Relaxed surfaces of Ca2B2O5 (P-1)

Miller indices refer to the conventional cell with roughly a = 3.6 Å, b = 6.3 Å, c = 10.1 Å, alpha = 106.5°, beta = 90.8°, gamma = 91.5°. A slab's termination, or an adsorbate's site, needn't be the most stable one. Unless it was free, the lattice is the bulk crystal's, which may come from another functional.

A (10-2) slab (16 B, 16 Ca and 40 O atoms), relaxed in r2SCAN:
72
Lattice="6.34 0 0 -3.2193 11.8792 0 0 0 25.3555" pbc="T T F"
O 0.981 6.486 7.592
O 2.779 3.126 7.815
O 0.034 0.072 7.948
O 4.517 1.47 8.046
O -1.025 8.713 8.039
B 5.048 0.144 8.176
B 0 5.793 8.205
Ca 1.256 8.615 8.208
B 3.218 1.968 8.339
O -1.332 6.3 8.292
Ca 0.472 2.371 8.384
Ca 2.79 5.297 8.372
B -1.788 7.662 8.389
Ca -1.299 10.913 8.563
O 1.052 10.962 8.558
O 0.26 4.606 8.835
O 3.277 7.739 8.884
O 2.386 1.229 9.142
O 0.864 8.552 10.464
O -0.065 2.118 10.668
O 2.782 5.168 10.66
O -1.161 10.735 10.856
O 4.435 3.498 11.02
Ca 1.225 10.753 11.032
B 4.988 2.188 11.106
Ca 0.337 4.491 11.181
Ca 2.788 7.4 11.236
B -0.034 7.872 11.226
B 3.14 4.008 11.271
Ca 1.909 1.143 11.389
B -1.868 9.705 11.386
O -1.316 8.398 11.509
O 4.296 1.145 11.626
O 0.296 6.687 11.79
O 3.181 9.783 11.795
O 2.253 3.338 12.047
O 0.757 10.577 13.309
O -0.171 4.131 13.56
O 2.713 7.227 13.566
O 1.934 0.89 13.729
O 4.325 5.516 13.846
Ca 4.32 0.892 13.966
B 4.878 4.209 13.97
B 3.044 6.042 14.13
Ca 0.222 6.514 14.119
B -0.131 9.906 14.085
Ca 2.673 9.423 14.175
B -1.978 11.726 14.249
Ca 1.785 3.161 14.324
O -1.425 10.416 14.336
O 4.171 3.179 14.5
O 0.228 8.746 14.695
O 3.075 11.796 14.688
O 2.146 5.362 14.891
O 3.843 0.806 16.213
O -0.267 6.175 16.471
O 2.75 9.308 16.521
O 1.957 2.952 16.798
Ca 4.309 3.001 16.792
B 3.011 0.067 17.017
B -1.542 6.252 16.967
Ca 0.22 8.617 16.984
Ca 2.538 11.543 16.972
Ca 1.754 5.299 17.147
O -1.998 7.614 17.064
B 1.181 1.891 17.18
B 3.01 8.121 17.151
O 1.712 0.565 17.31
O 4.035 5.202 17.317
O -0.145 1.963 17.407
O 0.231 10.789 17.54
O 2.029 7.428 17.763

A (01-1) slab (8 B, 8 Ca and 20 O atoms), relaxed in r2SCAN:
36
Lattice="3.5563 0 0 0.4129 10.2941 0 0 0 25.6065" pbc="T T F"
O 2.937 2.043 7.622
Ca 1.107 3.606 7.903
O 2.912 5.029 8.069
O 2.95 7.443 8.222
Ca 1.18 8.845 8.429
B 2.49 1.357 8.686
B 2.676 6.205 8.69
O 2.568 0.019 8.936
O 1.816 2.221 9.637
O 2.039 6.061 9.99
O 1.305 8.284 10.664
B 1.177 2.099 10.885
B 1.397 6.943 10.897
Ca 3.085 9.703 11.297
O 0.893 0.881 11.417
O 0.925 3.247 11.553
Ca 2.736 4.649 11.919
O 0.936 6.342 12.028
O 3.05 10.145 13.579
Ca 0.837 1.544 13.688
O 2.649 2.946 14.054
O 2.681 5.312 14.189
Ca 0.902 6.784 14.309
B 2.397 4.094 14.721
B 2.589 9.543 14.709
O 2.681 8.203 14.943
O 1.535 0.132 15.616
O 1.758 3.972 15.97
O 1.006 6.174 16.671
B 1.084 4.836 16.92
B 1.311 10.281 16.916
Ca 2.807 7.642 17.177
O 1.037 9.043 17.385
O 0.661 1.164 17.538
Ca 2.467 2.586 17.703
O 0.637 4.15 17.985

A (111) slab (16 B, 16 Ca and 40 O atoms), relaxed in r2SCAN:
72
Lattice="7.3655 0 0 -0.6636 10.8484 0 0 0 25.5972" pbc="T T F"
O 0.142 4.221 7.834
O 2.914 9.891 7.787
B 7.008 5.409 8.24
O 5.617 5.57 8.347
B 3.978 0.094 8.478
Ca 6.667 2.251 8.518
Ca 2.04 8.06 8.471
O 0.804 0.485 8.591
O 0.505 6.393 8.672
O 5.291 0.406 8.764
O 3.472 6.414 8.781
B 4.81 6.53 8.975
Ca 2.138 4.557 9.051
Ca 6.167 9.622 9.149
O 3.108 1.018 9.172
B 1.729 1.274 9.178
O 1.338 2.451 9.787
O 5.342 7.517 9.779
O 0.799 8.814 10.276
O 5.622 2.922 10.411
O 3.79 4.337 10.95
Ca -0.065 6.751 10.94
B 5.181 4.083 10.955
Ca 4.618 0.941 11.07
B 1.349 9.652 11.19
O 1.668 5.229 11.28
O 5.632 10.084 11.309
O 2.672 9.715 11.491
O 6.059 4.921 11.564
B 2.981 5.271 11.661
Ca 0.387 3.19 11.774
Ca 4.379 8.196 11.848
B 7.204 0.021 11.951
O 0.547 10.523 11.986
O 6.831 1.188 12.523
O 3.497 6.117 12.59
O 6.396 7.497 13.007
O 3.726 1.577 13.074
B 3.353 2.743 13.646
O 1.981 3.091 13.612
Ca 5.515 5.418 13.749
Ca 2.141 10.423 13.823
B -0.453 8.342 13.936
O 3.834 8.692 14.033
O -0.144 3.898 14.106
O 4.261 3.529 14.288
O 0.86 8.384 14.317
B 1.179 3.961 14.407
Ca 5.939 1.824 14.527
O 6.104 9.277 14.647
B 4.713 9.531 14.642
Ca 2.592 6.862 14.657
O 4.271 10.692 15.186
O 1.729 4.799 15.322
O 1.854 0.314 15.81
O 4.552 6.096 15.819
B 1.463 1.491 16.419
O 0.083 1.747 16.425
Ca 3.727 3.991 16.448
Ca 0.389 9.056 16.547
B 5.084 7.083 16.622
O 5.266 2.359 16.833
O 6.422 7.2 16.816
O 2.023 7.22 16.925
O 2.387 2.28 17.006
Ca 3.89 0.514 17.08
B 6.579 2.671 17.119
Ca 0.488 5.554 17.127
O 4.276 8.043 17.251
B 2.885 8.204 17.357
O 6.98 3.722 17.81
O 2.386 9.392 17.763

A (1-13) slab (20 B, 20 Ca and 50 O atoms), relaxed in r2SCAN:
90
Lattice="7.1719 0 0 -0.5807 12.7384 0 0 0 27.203" pbc="T T F"
O 3.155 1.05 7.696
B 3.736 2.119 8.028
O 2.117 7.387 7.981
Ca 3.063 11.485 8.142
B 3.294 7.977 8.284
O 4.119 3.257 8.417
O 3.534 9.299 8.414
Ca 2.719 5.221 8.509
O 4.354 7.024 8.619
O 6.111 0.811 8.97
O 1.084 3.607 8.986
Ca 1.044 1.347 9.272
O 1.316 11.859 9.419
Ca 0.617 7.863 9.64
O -0.165 9.953 9.567
B 4.742 6.613 9.931
B 5.445 0.303 10.023
B 0.654 4.389 9.997
O 4.245 11.786 9.959
O 1.123 5.665 10.125
B 0.453 11.023 10.073
Ca 4.857 9.626 10.337
O 4.103 5.517 10.436
O 5.656 7.367 10.584
Ca 4.592 3.171 10.85
O 6.94 3.87 10.979
O 5.232 1.004 11.201
O 2.291 1.665 11.186
O 0.3 11.427 11.443
Ca 2.609 12.258 11.558
O 1.481 8.011 11.861
O 3.07 9.826 11.859
Ca 2.382 5.844 12.057
B 2.163 2.442 12.29
B 6.722 4.275 12.337
O 2.862 3.606 12.418
O 6.017 9.73 12.368
B 2.156 9.032 12.465
B 6.649 10.928 12.476
Ca 6.485 7.507 12.766
O 5.755 3.543 12.947
O 0.226 5.302 12.913
Ca 6.176 1.108 13.264
O 1.331 1.977 13.341
O 6.453 11.723 13.551
O 3.463 12.316 13.652
O 1.993 9.324 13.862
Ca 4.32 10.193 13.939
O 3.099 5.999 14.29
O 4.741 7.758 14.256
Ca 4.011 3.794 14.437
B 3.847 0.373 14.727
B 1.169 2.269 14.738
O 4.479 1.571 14.835
O 0.463 7.695 14.785
B 3.774 7.026 14.866
B 1.162 8.859 14.913
Ca 0.942 5.457 15.146
O 0.255 1.475 15.344
O 1.843 3.29 15.342
Ca 0.135 11.781 15.645
O 2.444 12.613 15.76
O 1.033 9.636 16.017
O 5.265 10.297 16.002
O 3.556 7.431 16.224
Ca 5.904 8.13 16.353
O 4.841 3.934 16.619
O 6.394 5.784 16.767
Ca 5.64 1.675 16.866
B 2.871 0.278 17.13
O 2.201 5.636 17.078
B 2.671 6.912 17.206
B 5.052 10.998 17.181
O 5.671 12.253 17.244
B 5.755 4.688 17.272
O 3.489 1.348 17.636
Ca 2.708 3.438 17.563
O 1.428 12.181 17.784
Ca 2.281 9.954 17.931
O 2.24 7.694 18.218
O 4.386 10.49 18.233
O 6.143 4.277 18.585
Ca 0.606 6.08 18.694
O 6.962 2.002 18.789
O 6.377 8.044 18.786
B 0.03 3.324 18.919
Ca -0.319 12.554 19.061
O 1.207 3.914 19.222
B -0.412 9.182 19.175
O 0.169 10.251 19.507

A (011) slab (12 B, 12 Ca and 30 O atoms), relaxed in r2SCAN:
54
Lattice="3.5563 0 0 0.0173 13.4964 0 0 0 28.1336" pbc="T T F"
Ca 2.675 2.344 8.203
O 0.936 3.804 8.356
O 0.932 6.939 8.357
Ca 2.703 8.383 8.359
O 0.909 9.812 8.597
O 0.834 1.01 8.754
O 1.228 12.166 8.785
B 1.385 10.881 9.288
B 0.812 13.318 9.42
B 1.415 4.139 9.568
B 0.651 6.555 9.605
O 1.147 5.369 10.197
O 2.172 3.241 10.316
O 3.479 7.349 10.48
O 2.011 10.657 10.503
O 0.405 13.303 10.741
Ca 0.377 2.068 11.353
Ca 0.213 9.445 11.467
Ca 2.196 12.46 11.989
Ca 2.156 6.242 12.173
O 2.179 1.177 12.741
O 1.951 8.53 12.723
O 0.388 11.234 13.024
O 0.334 5.34 13.274
O 1.099 3.112 13.418
B 1.787 1.921 13.811
B 0.587 4.27 14.063
B 1.766 8.553 14.071
B 0.566 10.902 14.323
O 1.254 9.711 14.716
O 2.018 7.483 14.86
O 1.964 1.589 15.109
O 0.401 4.293 15.411
O 0.173 11.646 15.393
Ca 0.196 6.581 15.961
Ca 0.156 0.364 16.145
Ca 2.14 3.378 16.667
Ca 1.976 10.755 16.781
O 1.965 13.017 17.393
O 0.341 2.166 17.631
O 2.43 5.474 17.653
O 0.18 9.582 17.818
O 1.206 7.454 17.936
B 1.701 6.268 18.528
B 0.937 8.684 18.566
B 1.557 13.001 18.714
B 0.968 1.942 18.846
O 1.124 0.657 19.349
O 1.518 11.813 19.38
O 1.444 3.011 19.536
Ca 3.205 4.44 19.775
O 1.42 5.884 19.777
O 1.416 9.019 19.777
Ca 3.234 10.479 19.931

A (10-1) slab (16 B, 16 Ca and 40 O atoms), relaxed in r2SCAN:
72
Lattice="6.34 0 0 -3.1084 10.2667 0 0 0 28.5615" pbc="T T F"
O 0.992 7.404 7.458
B 0.083 6.51 7.937
Ca 2.725 6.064 8.117
O -1.294 6.893 8.142
O 0.491 5.278 8.317
B -1.762 8.145 8.669
O -1.017 9.26 8.681
Ca 1.272 9.158 8.8
O 3.292 8.056 9.163
O -0.085 2.006 9.504
B 4.938 2.054 9.738
Ca 1.813 0.939 9.815
O 4.128 0.96 9.839
O 4.421 3.372 9.928
O 2.865 5.133 10.159
Ca 0.312 4.252 10.343
B 3.162 3.824 10.371
O 2.257 2.974 10.914
O 0.891 8.389 10.926
Ca 2.805 7.071 11.392
B -0.019 7.517 11.442
O 0.294 6.214 11.624
O 1.962 0.122 11.948
O -1.296 7.959 11.873
Ca 4.342 0.069 12.129
B -1.849 9.244 12.149
O -0.184 3.297 12.643
O 3.2 9.197 12.565
Ca 1.793 2.196 13.064
B 4.878 3.239 13.087
O 4.175 2.097 13.307
O 4.321 4.53 13.358
O 2.71 6.262 13.549
B 3.042 4.966 13.772
Ca 0.226 5.421 13.802
O 0.758 9.532 14.247
O 2.141 4.106 14.315
Ca 2.673 8.217 14.759
B -0.143 8.672 14.79
O 0.189 7.376 15.013
O -1.422 9.109 15.203
O 1.832 1.274 15.255
B 1.13 0.132 15.474
Ca 4.214 1.176 15.497
O 6.191 0.074 15.919
O -0.301 4.441 15.997
Ca 1.666 3.302 16.432
B 4.748 4.394 16.413
O 4.045 3.249 16.614
O 4.195 5.679 16.688
O 2.605 7.424 16.938
B 2.918 6.121 17.119
Ca 0.094 6.567 17.17
O 3.75 0.397 17.648
O 2.008 5.249 17.636
Ca 2.587 9.386 18.219
B -0.263 9.814 18.19
O 0.034 8.505 18.402
O 1.586 -0.001 18.633
O 1.879 2.412 18.723
Ca 4.194 2.432 18.747
B 1.069 1.318 18.824
O -0.247 1.366 19.057
O -0.393 5.582 19.399
Ca 1.627 4.48 19.761
O 3.916 4.378 19.881
B 4.661 5.493 19.893
O 2.408 8.361 20.244
O 4.192 6.745 20.419
Ca 0.174 7.574 20.444
B 2.815 7.128 20.625
O 1.907 6.234 21.103

A (10-1) slab (16 B, 16 Ca and 40 O atoms), relaxed in r2SCAN:
72
Lattice="6.34 0 0 -3.1084 10.2667 0 0 0 28.4307" pbc="T T F"
O -0.016 2.2 7.785
B 4.988 2.223 8.028
Ca 1.944 1.154 8.066
O 4.176 1.155 8.141
O 4.471 3.564 8.242
O 2.684 5.172 8.431
B 3.165 3.936 8.651
Ca 0.394 4.261 8.837
O 2.336 3.005 9.245
O 0.839 8.386 9.171
Ca 2.641 7.031 9.649
B -0.107 7.544 9.613
O -1.453 7.986 9.823
O 0.178 6.247 9.929
O 1.898 0.133 10.071
Ca 4.334 0.064 10.24
B -1.929 9.255 10.261
O 3.166 9.207 10.793
O -0.155 3.31 10.933
Ca 1.813 2.159 11.347
B 4.891 3.239 11.355
O 4.197 2.092 11.549
O 4.335 4.525 11.639
O 2.693 6.24 11.786
B 3.046 4.95 12.029
Ca 0.224 5.432 12.118
O 0.715 9.545 12.446
O 2.155 4.089 12.581
Ca 2.636 8.219 12.957
B -0.157 8.683 13.028
O 0.199 7.399 13.289
O -1.445 9.102 13.443
O 1.811 1.266 13.513
B 1.112 0.12 13.718
Ca 4.208 1.187 13.715
O 6.166 0.059 14.156
O -0.27 4.436 14.275
Ca 1.688 3.308 14.716
B 4.784 4.375 14.713
O 4.085 3.229 14.918
O 4.233 5.66 14.988
O 2.589 7.363 15.142
B 2.945 6.079 15.402
Ca 0.152 6.543 15.474
O 3.742 0.406 15.85
O 2.073 5.216 15.984
Ca 2.564 9.33 16.313
B -0.258 9.812 16.402
O 0.095 8.522 16.645
O -1.547 10.237 16.791
O 1.699 2.403 16.882
B 1.005 1.256 17.076
Ca 4.083 2.336 17.083
O -0.288 1.186 17.498
O -0.378 5.555 17.637
Ca 1.562 4.431 18.19
B -1.623 5.507 18.169
O 3.998 4.362 18.36
O 2.61 8.515 18.502
O 4.241 6.776 18.608
B 2.895 7.217 18.818
Ca 0.147 7.731 18.782
O 3.56 1.491 19.186
O 1.949 6.376 19.259
Ca 5.502 0.234 19.594
B 2.731 0.559 19.779
O 0.103 9.59 19.999
O 1.426 0.931 20.189
O 1.72 3.34 20.289
B 0.908 2.272 20.402
Ca 3.952 3.342 20.365
O -0.428 2.295 20.646

A (100) slab (12 B, 12 Ca and 30 O atoms), relaxed in r2SCAN:
54
Lattice="6.34 0 0 -2.9974 9.7451 0 0 0 24.101" pbc="T T F"
O 0.937 7.493 7.609
Ca 1.909 0.779 7.694
O 4.116 0.769 7.705
O 0.455 5.199 7.709
O -0.044 1.787 7.769
Ca 2.67 6.018 7.803
B 0.051 6.485 7.773
B 4.964 1.775 7.973
O -1.331 6.786 8.095
O 4.459 2.976 8.612
B -1.812 7.791 8.987
B 3.197 3.21 9.177
Ca 0.331 3.593 9.309
O -1.102 8.918 9.271
O 2.299 2.21 9.397
O 2.842 4.499 9.421
O 3.265 7.556 9.438
Ca 1.331 8.851 9.363
Ca 1.799 0.711 11.129
O -0.165 1.908 11.103
O 0.843 7.337 11.137
O 0.301 5.037 11.15
Ca 2.753 5.91 11.227
O 4.183 0.562 11.265
B -0.042 6.331 11.368
B 4.887 1.702 11.482
O -1.326 6.595 11.908
O 4.336 2.812 12.193
B -1.877 7.705 12.619
B 3.052 3.076 12.733
O -1.173 8.846 12.836
Ca 0.257 3.497 12.874
O 2.167 2.07 12.964
O 2.709 4.37 12.951
O 3.175 7.5 12.998
Ca 1.211 8.697 12.972
Ca 1.679 0.556 14.738
O -0.255 1.851 14.663
O 0.168 4.908 14.68
O 0.711 7.197 14.704
O 4.112 0.489 14.83
Ca 2.679 5.814 14.792
B -0.187 6.197 14.924
B 4.821 1.616 15.114
O -1.45 6.431 15.489
O 4.341 2.621 16.006
B -1.954 7.632 16.128
B 2.958 2.922 16.328
Ca 0.34 3.389 16.298
O 3.054 7.62 16.332
O 2.555 4.208 16.392
O -1.107 8.639 16.396
Ca 1.1 8.629 16.407
O 2.073 1.914 16.492
